Relaxed structures from a DFT study of interstitial O at the 90° Shockley partial in Si (Fd-3m)

They can include metastable forms and reference structures, such as a clean host or a free molecule. Learned potentials proposed many of the starting structures, and made any amorphous part.

The defect in the dipole's cell (OSi576, charge +2), relaxed in r2SCAN:
577
Lattice="18.8433 -18.9121 -0.0004 21.0148 18.9121 -0.0003 0 0 15.3992" pbc="T T T"
Si 23.087 -12.992 0.048
Si 18.68 -12.202 0.045
Si 25.26 -12.156 0.036
Si 11.952 -9.825 0.037
Si 18.638 -9.841 -0.001
Si 14.185 -9.032 0.003
O 29.655 2.688 0.026
Si 26.255 9.057 0
Si 28.495 9.852 0.036
Si 15.167 12.178 0.033
Si 21.756 12.212 0.044
Si 17.344 13.006 0.045
Si 21.018 -16.153 0.11
Si 16.59 -15.345 0.101
Si 16.467 -12.984 0.054
Si 7.476 -6.661 0.057
Si 9.705 -5.793 0.051
Si 9.694 -3.377 0.071
Si 31.77 -2.854 0.127
Si 5.072 -2.753 0.115
Si 35.4 2.765 0.119
Si 8.649 2.894 0.131
Si 31.088 3.474 0.093
Si 4.353 3.565 0.108
Si 30.783 5.846 0.056
Si 33 6.701 0.057
Si 23.973 12.995 0.053
Si 17.242 15.36 0.104
Si 23.873 15.356 0.1
Si 19.424 16.162 0.109
Si 37.954 -0.391 0.201
Si 2.488 0.4 0.202
Si 4.743 -0.398 0.268
Si 35.7 0.406 0.267
Si 31.314 -0.569 0.522
Si 9.088 0.616 0.535
Si 29.031 -0.6 1.397
Si 11.357 0.626 1.423
Si 15.733 -0.397 1.684
Si 22.38 -0.391 1.75
Si 17.992 0.394 1.744
Si 24.632 0.393 1.691
Si 26.368 -5.922 1.837
Si 26.424 -3.585 1.796
Si 13.143 -3.476 1.823
Si 19.886 -3.54 1.822
Si 28.639 -2.885 1.773
Si 15.44 -2.743 1.815
Si 22.117 -2.742 1.811
Si 18.272 2.746 1.808
Si 24.886 2.744 1.834
Si 11.774 2.908 1.779
Si 27.156 3.479 1.849
Si 13.986 3.598 1.794
Si 20.504 3.55 1.82
Si 14.051 5.937 1.837
Si 15.304 -9.825 1.934
Si 21.948 -9.843 1.918
Si 28.52 -9.794 1.859
Si 17.532 -9.049 1.92
Si 24.144 -9.037 1.905
Si 30.737 -6.779 1.853
Si 17.557 -6.686 1.875
Si 24.161 -6.692 1.861
Si 13.081 -5.856 1.88
Si 19.786 -5.901 1.864
Si 20.626 5.912 1.862
Si 27.329 5.857 1.87
Si 16.257 6.707 1.858
Si 22.859 6.7 1.872
Si 9.688 6.802 1.856
Si 16.28 9.054 1.902
Si 22.899 9.065 1.918
Si 11.905 9.816 1.858
Si 25.131 9.845 1.931
Si 18.478 9.856 1.915
Si 17.715 -16.14 2.038
Si 19.912 -15.35 2.029
Si 13.123 -12.994 1.995
Si 19.792 -12.992 1.977
Si 15.343 -12.194 1.976
Si 21.991 -12.199 1.967
Si 10.815 -9.029 1.962
Si 10.825 -6.625 1.964
Si 32.915 -5.967 1.961
Si 6.321 -5.892 1.987
Si 32.852 -3.633 2.034
Si 6.247 -3.519 2.027
Si 34.99 -2.756 2.04
Si 8.467 -2.654 2.033
Si 5.444 2.764 2.044
Si 7.573 3.66 2.043
Si 7.51 5.992 1.968
Si 29.601 6.619 1.96
Si 29.608 9.026 1.962
Si 18.442 12.213 1.964
Si 25.109 12.216 1.972
Si 20.643 13.002 1.975
Si 20.535 15.361 2.026
Si 22.737 16.149 2.033
Si 1.417 -0.402 2.122
Si 39.026 0.409 2.122
Si 32.108 2.693 2.091
Si 34.292 3.554 2.063
Si 34.628 -0.411 2.211
Si 5.809 0.417 2.216
Si 8.087 -0.317 2.396
Si 32.354 0.332 2.385
Si 12.367 -0.308 3.416
Si 28.033 0.317 3.401
Si 25.739 -0.394 3.58
Si 14.658 0.405 3.585
Si 29.644 -3.736 3.724
Si 16.541 -3.539 3.747
Si 23.195 -3.527 3.737
Si 18.799 -2.753 3.743
Si 25.416 -2.738 3.711
Si 12.02 -2.65 3.74
Si 19.063 -0.4 3.679
Si 21.312 0.406 3.681
Si 14.99 2.749 3.713
Si 28.392 2.656 3.71
Si 17.209 3.54 3.736
Si 10.773 3.758 3.728
Si 25.227 -9.823 3.835
Si 20.856 -9.046 3.838
Si 27.424 -9.045 3.786
Si 14.194 -6.667 3.81
Si 20.882 -6.686 3.793
Si 27.424 -6.725 3.766
Si 29.643 -6.041 3.764
Si 16.446 -5.903 3.794
Si 23.096 -5.885 3.781
Si 21.573 2.76 3.752
Si 23.822 3.548 3.764
Si 17.32 5.9 3.78
Si 23.967 5.912 3.793
Si 10.779 6.063 3.77
Si 12.998 6.744 3.765
Si 19.535 6.7 3.791
Si 26.226 6.675 3.804
Si 13 9.065 3.786
Si 19.571 9.062 3.836
Si 15.197 9.843 3.83
Si 21.787 9.85 3.848
Si 16.471 -12.981 3.909
Si 23.087 -12.993 3.898
Si 18.684 -12.197 3.897
Si 25.261 -12.157 3.887
Si 11.932 -9.847 3.887
Si 18.643 -9.836 3.85
Si 14.17 -9.047 3.853
Si 7.476 -6.66 3.906
Si 9.705 -5.792 3.901
Si 9.694 -3.377 3.921
Si 30.741 3.389 3.903
Si 30.726 5.799 3.898
Si 32.958 6.669 3.906
Si 26.256 9.056 3.851
Si 28.496 9.854 3.885
Si 15.166 12.179 3.882
Si 21.756 12.212 3.894
Si 17.344 13.006 3.895
Si 23.973 12.994 3.903
Si 21.018 -16.154 3.963
Si 16.603 -15.341 3.966
Si 31.772 -2.872 3.972
Si 5.072 -2.754 3.965
Si 35.419 2.767 3.993
Si 8.65 2.894 3.98
Si 4.353 3.565 3.958
Si 17.24 15.36 3.956
Si 23.872 15.356 3.951
Si 19.423 16.161 3.96
Si 4.743 -0.398 4.118
Si 37.952 -0.393 4.052
Si 2.488 0.399 4.053
Si 35.697 0.404 4.115
Si 31.335 -0.592 4.376
Si 9.088 0.616 4.385
Si 29.057 -0.606 5.258
Si 11.355 0.626 5.272
Si 15.731 -0.397 5.535
Si 24.667 0.407 5.53
Si 26.43 -3.579 5.645
Si 28.645 -2.889 5.625
Si 22.405 -0.383 5.593
Si 17.989 0.395 5.596
Si 11.772 2.909 5.628
Si 13.983 3.599 5.643
Si 28.521 -9.795 5.709
Si 30.736 -6.779 5.702
Si 17.556 -6.689 5.724
Si 24.164 -6.689 5.711
Si 13.081 -5.857 5.73
Si 19.787 -5.9 5.713
Si 26.37 -5.918 5.685
Si 13.142 -3.476 5.673
Si 19.894 -3.538 5.67
Si 15.439 -2.743 5.665
Si 22.128 -2.734 5.657
Si 18.268 2.746 5.662
Si 24.97 2.752 5.659
Si 27.28 3.483 5.656
Si 20.498 3.551 5.677
Si 14.051 5.938 5.686
Si 20.628 5.913 5.713
Si 27.341 5.862 5.723
Si 16.255 6.709 5.708
Si 22.862 6.7 5.722
Si 9.689 6.801 5.705
Si 11.905 9.816 5.708
Si 13.097 -13.014 5.837
Si 19.794 -12.991 5.828
Si 15.324 -12.207 5.823
Si 21.993 -12.197 5.817
Si 15.295 -9.836 5.782
Si 21.95 -9.841 5.768
Si 17.526 -9.054 5.769
Si 10.815 -9.027 5.813
Si 24.146 -9.034 5.754
Si 10.825 -6.624 5.814
Si 32.916 -5.97 5.812
Si 6.321 -5.892 5.837
Si 7.511 5.992 5.818
Si 29.6 6.628 5.811
Si 29.611 9.032 5.811
Si 16.279 9.055 5.752
Si 22.899 9.065 5.768
Si 25.132 9.844 5.781
Si 18.477 9.857 5.765
Si 18.441 12.214 5.815
Si 25.109 12.216 5.822
Si 20.642 13.003 5.825
Si 17.721 -16.14 5.895
Si 19.917 -15.349 5.883
Si 32.85 -3.638 5.887
Si 6.247 -3.52 5.877
Si 34.985 -2.752 5.889
Si 8.467 -2.654 5.882
Si 31.959 2.664 5.877
Si 5.449 2.764 5.892
Si 34.189 3.527 5.874
Si 7.576 3.66 5.892
Si 20.534 15.361 5.877
Si 22.737 16.148 5.884
Si 1.416 -0.403 5.972
Si 39.024 0.408 5.971
Si 34.621 -0.403 6.063
Si 5.81 0.416 6.066
Si 8.088 -0.317 6.245
Si 32.339 0.329 6.242
Si 12.364 -0.309 7.265
Si 28.044 0.32 7.257
Si 25.748 -0.391 7.43
Si 14.654 0.405 7.434
Si 19.072 -0.398 7.524
Si 21.326 0.409 7.522
Si 27.425 -9.044 7.635
Si 20.883 -6.686 7.642
Si 27.425 -6.723 7.615
Si 29.644 -6.043 7.615
Si 16.447 -5.903 7.643
Si 23.097 -5.884 7.629
Si 29.646 -3.738 7.577
Si 16.545 -3.538 7.595
Si 23.198 -3.525 7.586
Si 18.804 -2.751 7.59
Si 12.019 -2.65 7.59
Si 25.42 -2.735 7.56
Si 14.984 2.75 7.562
Si 28.398 2.66 7.583
Si 21.604 2.761 7.589
Si 17.2 3.542 7.584
Si 23.87 3.547 7.591
Si 10.773 3.757 7.579
Si 17.32 5.901 7.629
Si 23.973 5.911 7.641
Si 10.779 6.062 7.62
Si 12.998 6.744 7.614
Si 19.535 6.702 7.64
Si 13 9.065 7.636
Si 23.09 -12.992 7.748
Si 18.677 -12.201 7.744
Si 25.263 -12.156 7.736
Si 11.93 -9.85 7.736
Si 18.639 -9.838 7.698
Si 25.228 -9.821 7.684
Si 14.168 -9.049 7.702
Si 20.854 -9.047 7.686
Si 14.194 -6.668 7.659
Si 30.721 5.798 7.749
Si 26.229 6.673 7.655
Si 19.57 9.063 7.686
Si 26.258 9.054 7.701
Si 15.197 9.843 7.681
Si 21.787 9.851 7.697
Si 28.497 9.854 7.736
Si 15.165 12.179 7.734
Si 21.756 12.213 7.744
Si 17.342 13.007 7.745
Si 21.03 -16.153 7.81
Si 16.565 -15.348 7.8
Si 16.46 -12.986 7.753
Si 7.476 -6.66 7.756
Si 9.705 -5.792 7.751
Si 9.693 -3.378 7.771
Si 31.773 -2.876 7.826
Si 5.073 -2.754 7.815
Si 35.361 2.762 7.814
Si 8.649 2.893 7.831
Si 30.732 3.384 7.771
Si 4.362 3.566 7.807
Si 32.952 6.664 7.756
Si 23.973 12.995 7.753
Si 17.236 15.362 7.806
Si 23.873 15.356 7.8
Si 19.419 16.163 7.809
Si 37.947 -0.39 7.901
Si 2.49 0.399 7.902
Si 4.744 -0.399 7.967
Si 35.688 0.406 7.968
Si 31.332 -0.598 8.234
Si 9.088 0.616 8.235
Si 29.056 -0.611 9.115
Si 11.355 0.626 9.123
Si 15.731 -0.397 9.381
Si 22.404 -0.383 9.441
Si 17.989 0.395 9.439
Si 24.666 0.407 9.379
Si 26.369 -5.919 9.534
Si 26.428 -3.581 9.494
Si 13.142 -3.476 9.521
Si 19.893 -3.538 9.518
Si 28.643 -2.893 9.476
Si 15.439 -2.743 9.512
Si 22.128 -2.734 9.506
Si 18.27 2.746 9.501
Si 24.97 2.751 9.514
Si 11.772 2.909 9.48
Si 27.279 3.482 9.523
Si 13.983 3.599 9.495
Si 20.501 3.552 9.507
Si 14.05 5.938 9.536
Si 15.295 -9.836 9.631
Si 21.949 -9.841 9.616
Si 28.521 -9.795 9.558
Si 17.526 -9.054 9.618
Si 24.145 -9.035 9.603
Si 30.737 -6.781 9.552
Si 17.556 -6.689 9.573
Si 24.164 -6.69 9.56
Si 13.081 -5.857 9.579
Si 19.787 -5.9 9.561
Si 20.629 5.913 9.56
Si 27.342 5.862 9.579
Si 16.255 6.709 9.558
Si 22.864 6.7 9.569
Si 9.689 6.801 9.555
Si 16.279 9.055 9.603
Si 22.9 9.065 9.616
Si 11.905 9.815 9.558
Si 25.132 9.845 9.629
Si 18.477 9.858 9.614
Si 17.721 -16.14 9.721
Si 19.917 -15.349 9.719
Si 13.097 -13.014 9.686
Si 19.794 -12.991 9.673
Si 15.324 -12.208 9.671
Si 21.992 -12.198 9.664
Si 10.815 -9.028 9.663
Si 10.826 -6.624 9.663
Si 32.915 -5.97 9.665
Si 6.322 -5.892 9.687
Si 32.849 -3.636 9.743
Si 6.247 -3.52 9.727
Si 34.984 -2.751 9.742
Si 8.467 -2.654 9.733
Si 31.958 2.664 9.741
Si 5.448 2.764 9.744
Si 34.189 3.526 9.727
Si 7.576 3.66 9.743
Si 7.511 5.991 9.668
Si 29.6 6.628 9.663
Si 29.611 9.032 9.663
Si 18.441 12.215 9.664
Si 25.11 12.216 9.671
Si 20.642 13.003 9.674
Si 20.534 15.361 9.725
Si 22.737 16.149 9.732
Si 1.416 -0.402 9.819
Si 39.026 0.409 9.818
Si 34.618 -0.403 9.918
Si 5.81 0.416 9.915
Si 8.088 -0.317 10.096
Si 32.333 0.327 10.101
Si 12.367 -0.308 11.115
Si 28.034 0.314 11.109
Si 25.737 -0.395 11.281
Si 14.659 0.405 11.283
Si 29.645 -3.742 11.428
Si 16.542 -3.539 11.443
Si 23.195 -3.527 11.435
Si 18.799 -2.753 11.437
Si 25.416 -2.739 11.41
Si 12.02 -2.65 11.439
Si 19.062 -0.399 11.369
Si 21.312 0.407 11.364
Si 14.99 2.75 11.411
Si 21.578 2.761 11.428
Si 17.209 3.54 11.431
Si 23.829 3.548 11.423
Si 10.773 3.758 11.43
Si 18.642 -9.836 11.547
Si 25.227 -9.823 11.533
Si 20.856 -9.047 11.535
Si 27.424 -9.046 11.484
Si 14.194 -6.667 11.508
Si 20.882 -6.686 11.491
Si 27.425 -6.726 11.464
Si 29.645 -6.046 11.464
Si 16.446 -5.903 11.492
Si 23.095 -5.885 11.478
Si 28.395 2.652 11.451
Si 17.321 5.9 11.478
Si 23.97 5.911 11.491
Si 10.779 6.063 11.47
Si 12.998 6.744 11.465
Si 19.535 6.7 11.488
Si 26.229 6.677 11.507
Si 13 9.065 11.487
Si 19.571 9.062 11.534
Si 15.197 9.843 11.532
Si 21.787 9.85 11.546
Si 16.602 -15.343 11.634
Si 16.469 -12.982 11.599
Si 23.087 -12.993 11.597
Si 18.683 -12.198 11.592
Si 25.261 -12.158 11.585
Si 11.933 -9.848 11.587
Si 14.17 -9.047 11.552
Si 7.477 -6.661 11.607
Si 9.706 -5.792 11.6
Si 9.694 -3.377 11.621
Si 35.417 2.764 11.636
Si 30.741 3.39 11.64
Si 30.727 5.8 11.601
Si 32.959 6.667 11.606
Si 26.256 9.057 11.55
Si 28.497 9.853 11.587
Si 15.166 12.179 11.585
Si 21.756 12.213 11.593
Si 17.343 13.007 11.595
Si 23.973 12.995 11.602
Si 23.873 15.356 11.649
Si 21.018 -16.154 11.657
Si 31.768 -2.868 11.681
Si 5.072 -2.754 11.665
Si 37.953 -0.392 11.749
Si 8.65 2.894 11.682
Si 4.353 3.565 11.656
Si 17.239 15.362 11.655
Si 19.423 16.162 11.658
Si 4.743 -0.398 11.817
Si 2.488 0.399 11.751
Si 35.7 0.406 11.815
Si 31.32 -0.589 12.098
Si 9.089 0.616 12.085
Si 29.027 -0.62 12.972
Si 11.357 0.626 12.972
Si 15.733 -0.396 13.232
Si 24.633 0.394 13.22
Si 26.42 -3.59 13.345
Si 28.637 -2.904 13.326
Si 22.38 -0.389 13.284
Si 17.992 0.394 13.291
Si 24.9 2.744 13.342
Si 11.774 2.908 13.329
Si 27.176 3.484 13.325
Si 13.986 3.598 13.343
Si 28.52 -9.794 13.409
Si 30.737 -6.779 13.404
Si 17.556 -6.687 13.422
Si 24.16 -6.694 13.409
Si 13.082 -5.856 13.429
Si 19.786 -5.901 13.41
Si 26.366 -5.926 13.383
Si 13.143 -3.476 13.371
Si 19.886 -3.54 13.366
Si 15.44 -2.743 13.363
Si 22.117 -2.74 13.353
Si 18.272 2.746 13.354
Si 20.503 3.551 13.362
Si 14.052 5.937 13.386
Si 20.626 5.912 13.409
Si 27.336 5.86 13.431
Si 16.257 6.707 13.407
Si 22.859 6.7 13.418
Si 9.688 6.802 13.406
Si 11.905 9.817 13.409
Si 13.12 -13 13.531
Si 19.792 -12.992 13.524
Si 15.34 -12.197 13.519
Si 21.99 -12.2 13.515
Si 15.303 -9.827 13.48
Si 21.947 -9.843 13.466
Si 17.531 -9.05 13.467
Si 10.816 -9.028 13.513
Si 24.143 -9.039 13.452
Si 10.826 -6.624 13.513
Si 32.916 -5.966 13.514
Si 6.321 -5.892 13.537
Si 32.104 2.687 13.538
Si 34.29 3.545 13.546
Si 7.51 5.992 13.518
Si 29.608 6.619 13.517
Si 29.61 9.026 13.514
Si 16.28 9.054 13.452
Si 22.899 9.065 13.466
Si 25.131 9.846 13.479
Si 18.478 9.856 13.464
Si 18.442 12.213 13.513
Si 25.109 12.217 13.521
Si 20.643 13.002 13.524
Si 17.714 -16.141 13.579
Si 19.912 -15.35 13.575
Si 32.851 -3.632 13.593
Si 6.247 -3.519 13.576
Si 34.988 -2.751 13.59
Si 8.467 -2.654 13.582
Si 5.445 2.764 13.593
Si 7.573 3.66 13.593
Si 20.535 15.361 13.575
Si 22.737 16.149 13.582
Si 1.417 -0.402 13.67
Si 39.026 0.409 13.668
Si 34.628 -0.403 13.763
Si 5.809 0.417 13.765
Si 8.088 -0.317 13.945
Si 32.355 0.344 13.941
Si 12.368 -0.309 14.965
Si 27.882 0.204 14.953
Si 25.636 -0.47 15.133
Si 14.659 0.405 15.134
Si 19.067 -0.398 15.224
Si 21.318 0.407 15.222
Si 27.424 -9.043 15.335
Si 20.87 -6.698 15.342
Si 27.425 -6.723 15.315
Si 29.645 -6.04 15.316
Si 16.452 -5.897 15.343
Si 23.08 -5.907 15.329
Si 29.649 -3.735 15.279
Si 23.16 -3.558 15.286
Si 16.545 -3.534 15.295
Si 18.803 -2.75 15.29
Si 25.371 -2.794 15.262
Si 12.02 -2.65 15.289
Si 28.034 2.524 15.277
Si 14.99 2.749 15.261
Si 21.582 2.761 15.288
Si 17.21 3.54 15.283
Si 23.835 3.55 15.29
Si 10.773 3.758 15.278
Si 17.321 5.899 15.329
Si 23.963 5.912 15.34
Si 10.779 6.063 15.319
Si 12.998 6.744 15.314
Si 19.535 6.7 15.339
Si 13 9.065 15.336
Si 25.227 -9.821 15.384
Si 20.85 -9.055 15.386
Si 14.202 -6.657 15.358
Si 26.218 6.677 15.353
Si 19.571 9.061 15.385
Si 15.198 9.842 15.381
Si 21.787 9.85 15.396
